Relaxed point defects in CdZnGe2O6 (C2/c)

Each is one defect in a periodic cell, named by the atoms that it adds and removes. Nearby atoms may have rearranged, and its site needn't be the most stable one. Unless it was free, the lattice is the bulk crystal's, which may come from another functional.

O in place of one Ge atom (Cd8Ge15O49Zn8, charge -4), loosely relaxed in r2SCAN:
80
Lattice="-8.6511 0 -5.3104 1.345 -9.1872 -5.1666 -1.345 -9.1872 5.1666" pbc="T T T"
Zn -7.513 -10.037 -9.214
O -4.053 -9.483 -7.884
O -6.998 -10.045 -7.196
O -7.112 -7.012 -6.954
Ge -5.275 -10.049 -6.802
Cd -3.422 -7.42 -6.735
Ge -6.227 -5.568 -6.558
Cd -8.247 -2.666 -6.601
Cd -8.154 -11.927 -6.549
O -4.82 -11.573 -6.032
O -4.591 -5.464 -5.897
O -5.01 -8.751 -5.531
O -7.42 -13.956 -5.348
O -7.261 -5.131 -5.074
O -2.348 -9.769 -4.892
O -7.779 -17.791 -4.723
O -2.655 -12.976 -4.582
O -7.742 -8.471 -4.598
O -2.64 -6.986 -4.576
O -7.449 -2.319 -4.56
O -7.546 -11.528 -4.443
Ge -0.975 -12.933 -4.067
Ge -6.052 -8.354 -4.147
Cd -8.728 -16.031 -4.022
Cd -4.05 -11.126 -3.974
Zn -8.942 -10.129 -3.992
Cd -8.918 -6.551 -4.048
Zn -3.986 -5.507 -3.971
Zn -3.951 -14.535 -3.932
Ge -6.867 -3.816 -3.926
Ge -6.951 -13.066 -3.794
Ge -2.006 -8.378 -3.763
O -5.51 -15.766 -3.505
O -5.461 -6.894 -3.4
O -5.209 -3.847 -3.383
O -5.24 -12.911 -3.339
O -0.323 -11.524 -3.299
O -6.726 -15.013 -3.222
O -0.361 -8.466 -3.218
O -5.669 -9.742 -3.072
O -0.665 -14.291 -2.914
O -0.698 -5.138 -2.941
O -7.947 -4.255 -2.577
O -8.08 -13.285 -2.364
O -3.029 -8.759 -2.308
O -8.324 -10.02 -2.072
O -3.384 -14.588 -1.961
O -8.129 -6.969 -2.019
O -3.4 -5.458 -1.98
O -3.285 -2.358 -2.005
O -3.245 -11.515 -1.887
Ge -1.703 -14.661 -1.464
Ge -6.638 -10.03 -1.54
Ge -1.712 -5.529 -1.509
Zn -9.514 -8.404 -1.387
Zn -4.684 -3.723 -1.416
Zn -4.7 -12.965 -1.333
Zn 0.274 -8.463 -1.271
Cd -4.762 -7.299 -1.286
Ge -7.584 -5.49 -1.299
Ge -2.667 -0.965 -1.175
Ge -2.624 -10.085 -1.131
O -6.129 -11.583 -0.871
O -5.921 -5.327 -0.766
O -1.062 -16.087 -0.742
O -0.932 -10.041 -0.666
O -1.212 -6.988 -0.709
O -1.013 -1.013 -0.678
O -1.393 -13.264 -0.363
O -6.067 -8.817 -0.445
O -1.32 -4.187 -0.343
O -3.558 -9.696 0.357
O -4.083 -13.027 0.616
O -3.909 -6.876 0.783
Ge -2.407 -12.949 1.092
Cd -5.592 -10.863 1.167
Ge -3.238 -8.318 1.486
O -1.782 -11.508 1.829
O -1.556 -8.41 1.963
O -4.226 -8.699 2.938

O in place of one Ge atom (Cd8Ge15O49Zn8, charge -1, atomic moments summing to 0.9 μB), loosely relaxed in r2SCAN:
80
Lattice="-8.6511 0 -5.3104 1.345 -9.1872 -5.1666 -1.345 -9.1872 5.1666" pbc="T T T"
Zn -7.634 -10.07 -9.132
O -3.931 -9.632 -7.799
O -6.943 -9.985 -7.229
O -6.989 -6.912 -7.073
Ge -5.234 -10.097 -6.753
Cd -3.401 -7.446 -6.702
Cd -8.244 -11.847 -6.557
Zn -8.317 -8.376 -6.59
Cd -8.231 -2.607 -6.59
Ge -6.293 -5.492 -6.372
O -4.588 -5.49 -5.978
O -4.834 -11.616 -5.945
O -4.983 -8.739 -5.555
O -7.393 -14.156 -5.028
O -7.318 -5.032 -4.966
O -2.28 -9.731 -4.887
O -7.727 -17.375 -4.556
O -2.667 -12.966 -4.578
O -7.718 -8.404 -4.629
O -2.571 -6.93 -4.554
O -7.564 -11.447 -4.486
O -7.519 -2.248 -4.502
Ge -6.023 -8.349 -4.165
O -6.386 -17.301 -4.132
Ge -0.99 -12.918 -4.068
Zn -3.863 -14.534 -3.988
Zn -8.967 -10.014 -3.996
Cd -8.95 -6.531 -4.022
Zn -3.969 -5.494 -3.977
Cd -4.008 -11.143 -3.938
Ge -6.952 -12.91 -3.788
Ge -1.953 -8.346 -3.759
Ge -6.934 -3.717 -3.78
O -6.06 -16.114 -3.58
O -5.452 -6.867 -3.45
O -5.273 -13.102 -3.32
O -0.391 -11.485 -3.301
O -0.264 -8.415 -3.268
O -5.248 -3.812 -3.341
O -5.68 -9.775 -3.123
O -0.686 -14.275 -2.912
O -0.727 -5.05 -2.932
O -8.026 -13.374 -2.41
O -7.995 -4.166 -2.397
O -2.988 -8.746 -2.33
O -3.429 -14.666 -2.012
O -8.345 -9.913 -2.013
O -3.413 -5.392 -1.971
O -3.249 -11.523 -1.872
O -8.215 -6.919 -1.948
O -3.113 -2.347 -1.934
Ge -6.623 -10.019 -1.572
Ge -1.743 -14.684 -1.496
Ge -1.731 -5.466 -1.488
Zn -9.623 -8.326 -1.447
Cd -4.727 -7.267 -1.358
Zn -4.629 -3.673 -1.404
Zn -4.716 -12.941 -1.336
Ge -2.613 -10.071 -1.151
Ge -7.628 -5.477 -1.185
Ge -2.579 -0.892 -1.156
O -6.198 -11.6 -0.914
O -1.138 -6.923 -0.755
O -1.055 -16.084 -0.734
O -0.915 -9.994 -0.699
O -5.954 -5.377 -0.686
O -0.893 -0.766 -0.624
O -5.992 -8.806 -0.513
O -1.415 -13.314 -0.352
O -1.303 -4.134 -0.324
O -3.554 -9.718 0.342
O -4.115 -12.97 0.61
O -3.917 -6.865 0.733
Ge -2.435 -12.873 1.082
Cd -5.492 -10.946 1.164
Cd -0.412 -15.606 1.35
Ge -3.265 -8.314 1.433
O -1.723 -11.477 1.829
O -1.574 -8.38 1.897
O -4.195 -8.656 2.93

O in place of one Ge atom (Cd8Ge15O49Zn8, charge -3, atomic moments summing to 0.8 μB), loosely relaxed in r2SCAN:
80
Lattice="-8.6511 0 -5.3104 1.345 -9.1872 -5.1666 -1.345 -9.1872 5.1666" pbc="T T T"
Zn -7.564 -10.12 -9.167
O -4.09 -9.507 -7.932
O -6.991 -10.042 -7.207
O -7.138 -6.991 -6.951
Ge -5.266 -10.065 -6.795
Cd -3.422 -7.425 -6.747
Cd -8.242 -2.685 -6.607
Cd -8.172 -11.929 -6.533
Ge -6.216 -5.565 -6.549
O -4.813 -11.58 -6.019
O -4.581 -5.479 -5.892
O -4.997 -8.758 -5.542
O -7.426 -13.965 -5.328
O -7.252 -5.102 -5.071
O -2.308 -9.77 -4.891
O -7.846 -17.725 -4.678
O -2.667 -13.003 -4.572
O -7.729 -8.479 -4.594
O -2.594 -6.978 -4.577
O -7.455 -2.291 -4.561
O -7.535 -11.52 -4.431
Ge -0.992 -12.969 -4.06
Ge -6.035 -8.365 -4.148
Cd -8.896 -6.549 -4.072
Cd -8.85 -15.827 -3.966
Cd -4.034 -11.141 -3.967
Zn -8.943 -10.126 -3.997
Zn -3.98 -5.513 -3.968
Zn -3.97 -14.561 -3.936
Ge -6.864 -3.792 -3.916
Ge -6.938 -13.064 -3.792
Ge -1.967 -8.377 -3.773
O -5.565 -15.793 -3.52
O -5.456 -6.903 -3.403
O -5.207 -3.827 -3.376
O -5.232 -12.931 -3.337
O -0.348 -11.553 -3.294
O -0.286 -8.469 -3.273
O -6.742 -15.033 -3.222
O -5.652 -9.756 -3.073
O -0.658 -14.322 -2.904
O -0.703 -5.133 -2.939
O -7.954 -4.232 -2.571
O -8.081 -13.291 -2.372
O -2.985 -8.761 -2.326
O -3.37 -14.623 -1.961
O -8.344 -9.987 -2.046
O -8.162 -6.952 -2.001
O -3.408 -5.448 -1.977
O -3.233 -2.352 -1.973
O -3.234 -11.53 -1.881
Ge -6.636 -10.049 -1.561
Ge -1.696 -14.69 -1.459
Ge -1.725 -5.53 -1.505
Zn -9.525 -8.376 -1.447
Zn -4.673 -3.717 -1.41
Zn -4.701 -12.969 -1.331
Zn 0.286 -8.466 -1.265
Cd -4.785 -7.307 -1.289
Ge -7.59 -5.47 -1.298
Ge -2.621 -0.947 -1.168
Ge -2.616 -10.09 -1.143
O -6.142 -11.595 -0.878
O -5.93 -5.329 -0.769
O -1.026 -16.109 -0.706
O -0.922 -10.043 -0.682
O -1.212 -6.995 -0.727
O -0.949 -0.92 -0.653
O -6.133 -8.809 -0.458
O -1.386 -13.301 -0.346
O -1.319 -4.194 -0.333
O -3.576 -9.694 0.326
O -4.09 -13.022 0.615
O -3.922 -6.878 0.763
Ge -2.417 -12.943 1.093
Cd -5.569 -10.878 1.175
Ge -3.251 -8.32 1.455
O -1.78 -11.506 1.832
O -1.565 -8.409 1.924
O -4.219 -8.704 2.924

Cd in place of one O atom (Cd9Ge16O47Zn8, charge +2), loosely relaxed in r2SCAN:
80
Lattice="-8.6511 0 -5.3104 1.345 -9.1872 -5.1666 -1.345 -9.1872 5.1666" pbc="T T T"
Zn -7.605 -10.049 -9.191
O -4.306 -9.803 -8.229
O -7.003 -9.958 -7.206
O -6.795 -6.81 -7.235
Ge -5.317 -10.091 -6.762
Zn -8.276 -8.352 -6.61
Cd -3.072 -7.381 -6.275
Ge -6.386 -5.38 -6.31
O -4.728 -11.524 -5.97
O -4.622 -5.459 -6.047
O -4.94 -8.693 -5.658
O -2.347 -9.591 -4.909
O -7.36 -5.102 -4.863
O -7.306 -14.299 -4.831
O -7.734 -17.683 -4.68
O -7.676 -8.376 -4.681
O -2.625 -12.888 -4.599
O -7.541 -11.399 -4.562
O -7.569 -2.303 -4.545
O -2.465 -6.836 -4.281
Ge -5.988 -8.32 -4.225
Zn -3.564 -14.501 -4.076
Ge -0.927 -12.865 -4.132
Cd -3.973 -11.114 -3.933
Zn -3.975 -5.445 -3.919
Ge -7.037 -12.822 -3.756
Ge -6.985 -3.716 -3.742
Ge -1.938 -8.364 -3.623
O -5.376 -6.875 -3.479
O -0.407 -11.412 -3.364
O -5.347 -13.156 -3.303
O -5.283 -3.859 -3.34
O -0.245 -8.462 -3.222
Cd -5.917 -15.409 -3.134
O -5.639 -9.677 -3.069
O -0.672 -14.257 -2.998
O -0.631 -5.053 -2.943
O -8.047 -13.205 -2.307
O -3.035 -8.787 -2.275
O -8.001 -4.078 -2.289
O -3.395 -14.652 -2.055
O -8.372 -9.958 -2.1
O -3.21 -11.568 -1.896
O -8.25 -6.88 -1.926
O -3.389 -5.364 -1.929
O -3.215 -2.333 -1.912
Ge -1.683 -14.65 -1.561
Ge -6.685 -10.083 -1.647
Ge -1.682 -5.463 -1.533
Zn -4.645 -12.92 -1.368
Cd -4.689 -7.267 -1.412
Zn -4.637 -3.707 -1.404
Cd 0.32 -11.78 -1.302
Cd 0.29 -2.583 -1.32
Ge -7.64 -5.448 -1.17
Ge -2.643 -10.118 -1.112
Ge -2.643 -0.892 -1.143
O -6.093 -11.547 -0.916
O -1.154 -16.133 -0.836
O -1.046 -6.909 -0.814
O -0.957 -9.972 -0.677
O -5.955 -5.409 -0.656
O -0.966 -0.777 -0.687
O -6.299 -8.781 -0.455
O -1.325 -13.329 -0.387
O -1.274 -4.112 -0.384
O -3.693 -9.731 0.298
O -4.059 -13.074 0.57
O -3.929 -6.953 0.657
Ge -2.37 -12.929 1.045
Ge -7.376 -8.445 0.954
Cd -0.478 -15.791 1.231
Cd -5.344 -11.193 1.174
Zn -0.361 -10.007 1.273
Cd -0.361 -6.59 1.295
Ge -3.32 -8.383 1.437
O -1.785 -11.458 1.747
O -1.636 -8.422 1.902
O -4.386 -8.739 2.85
Zn -1.006 -8.355 3.859

Cd in place of one O atom (Cd9Ge16O47Zn8, charge +4), loosely relaxed in r2SCAN:
80
Lattice="-8.6511 0 -5.3104 1.345 -9.1872 -5.1666 -1.345 -9.1872 5.1666" pbc="T T T"
O -4.642 -9.063 -7.362
Ge -5.619 -10.598 -7.211
O -7.218 -9.868 -7.129
O -6.922 -6.79 -7.039
Ge -6.212 -5.213 -6.627
O -4.899 -11.717 -6.102
O -4.602 -5.524 -6.016
Cd -5.584 -7.883 -5.649
O -7.283 -4.385 -5.432
O -7.235 -14.163 -5.286
O -2.424 -9.672 -4.955
O -7.462 -11.335 -4.662
O -2.663 -13.006 -4.629
O -2.671 -6.927 -4.639
O -7.778 -17.585 -4.543
O -7.679 -8.385 -4.495
Ge -0.994 -12.886 -4.129
Ge -6.843 -12.848 -4.075
Cd -3.955 -11.197 -4.078
Cd -8.965 -15.648 -4.043
Zn -3.894 -14.612 -4.03
Zn -3.856 -5.436 -4.05
Ge -6.15 -17.483 -3.894
Ge -6.73 -3.82 -3.853
Zn 0.8 -9.877 -3.805
Ge -2.032 -8.311 -3.815
O -7.172 -2.101 -3.717
O -5.437 -15.943 -3.573
O -5.446 -6.978 -3.601
O -5.213 -13.001 -3.457
O -0.391 -11.442 -3.374
O -5.081 -3.967 -3.369
O -0.363 -8.279 -3.3
Ge -6.738 -8.037 -3.051
O -0.597 -5.06 -2.956
O -0.586 -14.177 -2.933
O -8.005 -13.369 -2.823
O -7.859 -4.772 -2.842
O -3.033 -8.726 -2.392
O -5.795 -9.345 -2.3
O -3.277 -14.464 -2.06
O -3.276 -5.444 -2.072
O -3.262 -11.487 -1.984
O -8.432 -10.073 -1.887
O -3.256 -2.372 -1.913
O -7.861 -7.267 -1.83
Cd -4.345 -16.344 -1.622
Ge -1.613 -14.617 -1.533
Zn -4.594 -12.945 -1.466
Ge -1.619 -5.452 -1.54
Cd -4.38 -7.265 -1.359
Zn -4.541 -3.848 -1.416
Cd 0.153 -11.773 -1.278
Zn 0.163 -8.309 -1.295
Ge -7.428 -5.581 -1.302
Cd 0.259 -2.703 -1.331
Ge -6.833 -10.306 -1.184
Ge -2.674 -10.053 -1.213
Ge -2.671 -0.933 -1.156
O -5.757 -5.506 -0.858
O -1.007 -16.086 -0.828
O -6.248 -11.894 -0.836
O -1.016 -9.905 -0.672
O -1.087 -6.893 -0.727
O -0.994 -0.873 -0.612
O -1.311 -4.102 -0.379
O -1.24 -13.319 -0.336
O -3.693 -9.635 0.204
O -6.48 -9.445 0.366
O -3.968 -13.036 0.5
O -3.813 -6.884 0.753
Ge -2.313 -12.911 1.046
Cd -5.165 -11.222 1.162
Zn -0.335 -10.089 1.289
Cd -0.52 -6.481 1.322
Ge -3.24 -8.381 1.423
O -1.8 -11.424 1.783
O -1.56 -8.439 1.956
O -4.309 -8.809 2.809
Zn -1.113 -8.478 3.951

Cd in place of one Ge atom (Cd9Ge15O48Zn8, charge -2), loosely relaxed in r2SCAN:
80
Lattice="-8.6511 0 -5.3104 1.345 -9.1872 -5.1666 -1.345 -9.1872 5.1666" pbc="T T T"
Zn -7.618 -10.019 -9.208
O -4.154 -9.797 -8.064
O -6.999 -9.985 -7.213
O -6.911 -6.929 -7.116
Ge -5.285 -10.108 -6.78
Cd -8.274 -11.808 -6.625
Zn -8.287 -8.367 -6.605
Cd -3.314 -7.201 -6.55
Cd -8.239 -2.627 -6.606
Ge -6.239 -5.493 -6.42
O -4.839 -11.581 -5.941
O -4.61 -5.298 -5.826
O -4.962 -8.716 -5.635
O -7.335 -14.239 -4.995
O -7.322 -5.099 -5
O -2.354 -9.69 -4.88
O -8 -17.654 -4.731
O -2.686 -13.016 -4.555
O -7.698 -8.408 -4.646
O -7.626 -11.501 -4.547
O -2.594 -6.893 -4.465
O -7.557 -2.319 -4.531
Cd -6.007 -17.293 -4.219
Ge -5.994 -8.348 -4.218
Ge -0.996 -12.906 -4.113
Zn -8.966 -10.041 -4.006
Cd -8.962 -6.565 -4.021
Zn -4.019 -14.588 -3.89
Cd -3.95 -11.139 -3.94
Zn -3.995 -5.442 -3.925
Ge -6.948 -12.921 -3.812
Ge -6.953 -3.776 -3.823
Ge -2.006 -8.342 -3.715
O -5.427 -6.895 -3.453
O -0.414 -11.448 -3.368
O -5.277 -12.867 -3.321
O -5.282 -3.863 -3.311
O -5.52 -15.583 -3.16
O -5.659 -9.78 -3.181
O -0.349 -8.421 -3.202
O -0.648 -5.086 -2.954
O -0.617 -14.226 -2.935
O -7.994 -13.344 -2.402
O -7.999 -4.157 -2.403
O -3.047 -8.735 -2.29
O -8.321 -9.978 -2.075
O -8.226 -6.923 -1.962
O -3.363 -5.389 -1.975
O -3.354 -14.434 -1.936
O -3.271 -2.382 -1.882
O -3.206 -11.501 -1.848
Ge -6.606 -10.041 -1.652
Ge -1.677 -14.584 -1.513
Ge -1.673 -5.468 -1.52
Zn -4.683 -12.916 -1.351
Cd -4.64 -7.201 -1.353
Zn -4.717 -3.73 -1.344
Ge -7.622 -5.479 -1.217
Ge -2.682 -0.925 -1.155
Ge -2.631 -10.046 -1.105
O -6.122 -11.534 -0.879
O -1.157 -16.073 -0.817
O -1.11 -6.923 -0.761
O -0.939 -9.955 -0.663
O -6.042 -8.722 -0.658
O -5.94 -5.367 -0.743
O -1.004 -0.903 -0.718
O -1.302 -4.125 -0.363
O -1.285 -13.266 -0.331
O -3.617 -9.695 0.356
O -4.044 -12.974 0.632
O -3.901 -6.857 0.772
Ge -2.356 -12.899 1.076
Cd -5.416 -11.12 1.195
Cd -0.34 -15.806 1.261
Ge -3.306 -8.319 1.488
O -1.761 -11.461 1.838
O -1.607 -8.409 1.928
O -4.342 -8.719 2.901
Zn -1.036 -8.374 3.869

Cd in place of one Ge atom (Cd9Ge15O48Zn8, charge -1, atomic moments summing to 0.9 μB), loosely relaxed in r2SCAN:
80
Lattice="-8.6511 0 -5.3104 1.345 -9.1872 -5.1666 -1.345 -9.1872 5.1666" pbc="T T T"
Zn -7.628 -10.022 -9.194
O -4.152 -9.782 -8.06
O -6.996 -9.981 -7.219
O -6.858 -6.922 -7.139
Ge -5.287 -10.112 -6.777
Cd -8.285 -11.802 -6.62
Zn -8.284 -8.357 -6.608
Cd -8.252 -2.62 -6.606
Cd -3.308 -7.243 -6.493
Ge -6.267 -5.473 -6.387
O -4.827 -11.583 -5.945
O -4.607 -5.334 -5.858
O -4.96 -8.717 -5.637
O -7.32 -14.268 -4.954
O -7.338 -5.089 -4.977
O -2.348 -9.681 -4.872
O -7.977 -17.641 -4.736
O -7.699 -8.402 -4.656
O -2.687 -13.015 -4.558
O -7.614 -11.497 -4.548
O -7.563 -2.307 -4.526
O -2.575 -6.882 -4.439
Cd -5.996 -17.339 -4.257
Ge -5.998 -8.347 -4.221
Ge -0.992 -12.905 -4.114
Zn -8.968 -10.038 -4.013
Cd -8.962 -6.565 -4.018
Zn -3.962 -14.534 -3.904
Cd -3.957 -11.133 -3.938
Zn -3.998 -5.441 -3.931
Ge -6.952 -12.913 -3.802
Ge -6.964 -3.76 -3.803
Ge -1.996 -8.341 -3.699
O -5.431 -6.892 -3.459
O -0.421 -11.447 -3.367
O -5.269 -12.913 -3.325
O -5.287 -3.859 -3.311
O -5.416 -15.653 -3.217
O -5.665 -9.784 -3.19
O -0.33 -8.42 -3.206
O -0.651 -5.076 -2.953
O -0.632 -14.239 -2.945
O -7.992 -13.333 -2.388
O -8.007 -4.154 -2.384
O -3.042 -8.739 -2.284
O -8.335 -9.966 -2.078
O -3.372 -14.481 -1.956
O -3.372 -5.377 -1.973
O -8.234 -6.924 -1.944
O -3.251 -2.367 -1.873
O -3.217 -11.509 -1.848
Ge -6.617 -10.054 -1.67
Ge -1.682 -14.606 -1.523
Ge -1.679 -5.46 -1.522
Cd -4.636 -7.204 -1.37
Zn -4.703 -3.723 -1.356
Zn -4.69 -12.911 -1.344
Ge -7.629 -5.478 -1.207
Ge -2.635 -10.055 -1.101
Ge -2.673 -0.905 -1.145
O -6.135 -11.539 -0.882
O -1.153 -16.087 -0.813
O -1.102 -6.913 -0.769
O -0.942 -9.958 -0.662
O -6.056 -8.727 -0.68
O -5.947 -5.375 -0.709
O -0.987 -0.855 -0.71
O -1.306 -4.116 -0.367
O -1.306 -13.283 -0.346
O -3.631 -9.691 0.353
O -4.052 -12.981 0.624
O -3.936 -6.86 0.772
Ge -2.362 -12.897 1.07
Cd -5.412 -11.127 1.196
Cd -0.375 -15.78 1.268
Ge -3.315 -8.319 1.484
O -1.758 -11.461 1.828
O -1.617 -8.397 1.923
O -4.346 -8.705 2.906
Zn -1.048 -8.369 3.856

Zn in place of one O atom (Cd8Ge16O47Zn9, charge +2), loosely relaxed in r2SCAN:
80
Lattice="-8.6511 0 -5.3104 1.345 -9.1872 -5.1666 -1.345 -9.1872 5.1666" pbc="T T T"
Zn -7.596 -10.033 -9.193
O -4.285 -9.678 -8.185
O -6.727 -6.817 -7.287
O -7.006 -9.959 -7.209
Ge -5.317 -10.068 -6.761
Zn -8.278 -8.362 -6.618
Cd -3.126 -7.384 -6.352
Ge -6.382 -5.397 -6.323
O -4.611 -5.5 -6.131
O -4.722 -11.515 -5.988
O -4.944 -8.702 -5.621
O -2.344 -9.608 -4.917
O -7.347 -5.11 -4.871
O -7.283 -14.366 -4.792
O -7.711 -17.642 -4.656
O -7.677 -8.383 -4.685
O -2.65 -12.918 -4.592
O -7.528 -11.431 -4.563
O -7.557 -2.303 -4.517
O -2.485 -6.849 -4.345
Ge -5.996 -8.312 -4.201
Ge -6.023 -17.479 -4.149
Zn -3.624 -14.539 -4.06
Ge -0.949 -12.87 -4.132
Cd -3.981 -11.103 -3.954
Zn -3.957 -5.452 -3.921
Ge -7.056 -12.859 -3.747
Ge -1.947 -8.357 -3.655
Ge -6.981 -3.731 -3.732
O -5.385 -6.852 -3.48
O -0.414 -11.413 -3.376
O -5.388 -13.295 -3.275
O -5.275 -3.86 -3.34
O -0.257 -8.455 -3.229
Zn -5.999 -15.324 -3.102
O -0.664 -14.251 -2.992
O -5.644 -9.648 -3.022
O -0.641 -5.065 -2.957
O -8.066 -13.205 -2.293
O -3.025 -8.773 -2.286
O -7.997 -4.097 -2.277
O -3.395 -14.663 -2.058
O -8.366 -9.953 -2.083
O -3.232 -11.56 -1.924
O -8.238 -6.895 -1.935
O -3.376 -5.375 -1.936
O -3.207 -2.33 -1.915
Ge -1.686 -14.661 -1.566
Ge -6.688 -10.037 -1.588
Ge -1.672 -5.461 -1.529
Zn -4.651 -12.921 -1.37
Zn -9.639 -8.357 -1.444
Cd -4.678 -7.267 -1.413
Zn -4.625 -3.72 -1.399
Cd 0.321 -11.79 -1.316
Cd 0.297 -2.577 -1.301
Ge -7.635 -5.47 -1.158
Ge -2.645 -10.117 -1.132
Ge -2.632 -0.887 -1.147
O -1.138 -16.14 -0.851
O -6.084 -11.519 -0.902
O -1.009 -6.9 -0.817
O -0.959 -9.989 -0.683
O -5.949 -5.42 -0.659
O -0.955 -0.768 -0.681
O -1.329 -13.335 -0.39
O -6.311 -8.721 -0.4
O -1.281 -4.11 -0.38
O -3.689 -9.734 0.283
O -4.068 -13.066 0.568
O -3.903 -6.948 0.655
Ge -2.374 -12.929 1.042
Cd -0.486 -15.794 1.221
Cd -5.369 -11.164 1.192
Zn -0.352 -10.018 1.275
Cd -0.368 -6.592 1.3
Ge -3.306 -8.389 1.426
O -1.77 -11.471 1.756
O -1.623 -8.437 1.895
O -4.367 -8.736 2.844

Zn in place of one O atom (Cd8Ge16O47Zn9, charge +4), loosely relaxed in r2SCAN:
80
Lattice="-8.6511 0 -5.3104 1.345 -9.1872 -5.1666 -1.345 -9.1872 5.1666" pbc="T T T"
O -4.2 -9.43 -8.078
Ge -5.461 -10.523 -7.428
O -7.064 -9.881 -7.187
O -6.796 -6.951 -7.124
Zn -8.222 -8.29 -6.592
Ge -6.257 -5.473 -6.4
O -4.733 -11.503 -6.193
O -4.57 -5.433 -5.934
O -7.368 -4.943 -5.061
O -7.334 -14.276 -5.02
O -2.317 -9.79 -4.864
O -7.688 -17.631 -4.676
O -2.655 -13.043 -4.635
O -7.583 -11.461 -4.552
O -7.956 -8.252 -4.574
O -2.94 -7.227 -4.539
Ge -6.006 -17.443 -4.214
Ge -0.973 -12.89 -4.165
Cd -4.015 -11.293 -4.115
Cd -8.892 -15.707 -4.026
Zn -3.941 -14.585 -3.951
Zn -3.903 -5.334 -4.035
Zn 0.942 -9.989 -3.866
O -7.24 -2.131 -3.919
Ge -6.989 -12.919 -3.833
Ge -1.846 -8.417 -3.775
Zn -4.432 -8.342 -3.833
Ge -6.87 -3.866 -3.748
O -5.45 -15.933 -3.575
O -5.295 -12.992 -3.385
O -0.363 -11.46 -3.402
O -5.54 -6.815 -3.368
O -5.178 -3.896 -3.36
O -0.2 -8.347 -3.322
Ge -6.964 -7.84 -3.234
O -0.633 -5.091 -3.091
O -0.606 -14.199 -2.963
O -5.924 -9.38 -2.993
O -8.008 -13.329 -2.405
O -3.006 -8.726 -2.384
O -7.986 -4.246 -2.399
O -3.335 -5.429 -2.092
O -3.349 -14.542 -1.995
O -3.357 -11.435 -2.003
O -8.378 -10.004 -2.006
O -8.065 -7.015 -2.032
O -3.189 -2.412 -1.938
Ge -1.639 -5.439 -1.65
Cd -4.616 -16.388 -1.585
Ge -1.654 -14.626 -1.554
Ge -6.701 -10.133 -1.496
Zn -4.641 -12.946 -1.432
Zn -4.588 -3.806 -1.424
Cd 0.336 -2.69 -1.377
Cd 0.326 -11.798 -1.311
Ge -2.662 -10.081 -1.173
Cd -4.492 -7.149 -1.174
Ge -7.564 -5.472 -1.182
Ge -2.636 -0.982 -1.147
O -1.124 -6.95 -0.978
O -1.063 -16.073 -0.79
O -6.118 -11.594 -0.816
O -5.88 -5.394 -0.764
O -0.981 -9.943 -0.741
O -0.942 -0.913 -0.652
O -1.293 -13.242 -0.453
O -6.305 -8.695 -0.458
O -1.28 -4.131 -0.43
O -3.725 -9.634 0.226
O -4.007 -13.009 0.509
O -3.771 -6.857 0.858
Ge -2.323 -12.886 0.97
Cd -0.826 -6.555 1.131
Cd -5.264 -11.172 1.197
Zn -0.382 -10.081 1.238
Ge -3.325 -8.413 1.5
O -1.818 -11.43 1.761
O -1.646 -8.509 1.982
O -4.335 -8.773 2.934
Zn -1.137 -8.448 3.922

Zn in place of one O atom (Cd8Ge16O47Zn9, charge +3, atomic moments summing to 0.6 μB), loosely relaxed in r2SCAN:
80
Lattice="-8.6511 0 -5.3104 1.345 -9.1872 -5.1666 -1.345 -9.1872 5.1666" pbc="T T T"
O -4.266 -9.333 -7.921
Ge -5.484 -10.502 -7.356
O -7.108 -9.895 -7.17
O -6.816 -6.928 -7.1
Cd -3.302 -7.234 -6.721
Zn -8.233 -8.295 -6.566
Ge -6.238 -5.442 -6.421
O -4.797 -11.611 -6.213
O -4.554 -5.396 -5.955
O -7.316 -14.268 -5.059
O -7.353 -4.845 -5.111
O -2.254 -9.743 -4.864
O -7.712 -17.608 -4.648
O -2.692 -13.001 -4.611
O -7.582 -11.45 -4.562
O -7.931 -8.27 -4.551
O -2.802 -7.093 -4.524
Zn -4.493 -8.415 -4.349
Ge -1.008 -12.881 -4.154
Ge -6.044 -17.42 -4.128
Cd -4.077 -11.18 -4.126
Cd -8.909 -15.692 -4.015
Zn -3.935 -14.606 -3.972
Zn -3.885 -5.358 -4.031
Ge -6.961 -12.911 -3.869
Zn 0.919 -9.962 -3.857
O -7.197 -2.091 -3.877
Ge -1.866 -8.37 -3.741
Ge -6.839 -3.83 -3.749
O -5.482 -15.886 -3.547
O -5.443 -6.878 -3.494
O -5.273 -12.976 -3.411
O -0.345 -11.473 -3.396
O -5.155 -3.922 -3.354
O -0.213 -8.334 -3.28
Ge -6.874 -7.866 -3.249
O -0.641 -14.21 -2.97
O -0.629 -5.081 -3.048
O -5.924 -9.362 -2.819
O -7.998 -13.341 -2.465
O -7.994 -4.291 -2.456
O -3.053 -8.742 -2.413
O -7.982 -7.039 -2.051
O -3.338 -5.41 -2.063
O -3.353 -14.579 -2.004
O -3.32 -11.478 -2.009
O -8.438 -10.051 -1.944
O -3.215 -2.375 -1.928
Ge -1.651 -5.447 -1.618
Ge -1.666 -14.652 -1.548
Zn -4.646 -12.942 -1.447
Ge -6.76 -10.128 -1.411
Zn -4.586 -3.814 -1.404
Cd 0.325 -2.733 -1.36
Cd 0.3 -11.808 -1.302
Cd -4.491 -7.237 -1.292
Ge -2.671 -10.083 -1.209
Ge -7.536 -5.48 -1.21
Ge -2.622 -0.945 -1.157
O -1.127 -6.946 -0.925
O -1.008 -16.079 -0.802
O -6.159 -11.618 -0.788
O -5.852 -5.448 -0.8
O -0.997 -9.95 -0.731
O -0.933 -0.916 -0.65
O -1.29 -13.281 -0.43
O -1.304 -4.13 -0.408
O -6.322 -8.771 -0.292
O -3.712 -9.661 0.215
O -4 -13.013 0.506
O -3.805 -6.873 0.77
Ge -2.323 -12.896 0.985
Cd -5.246 -11.181 1.191
Cd -0.758 -6.535 1.177
Zn -0.387 -10.079 1.254
Ge -3.323 -8.401 1.451
O -1.81 -11.442 1.773
O -1.649 -8.489 1.963
O -4.323 -8.759 2.894
Zn -1.127 -8.477 3.918
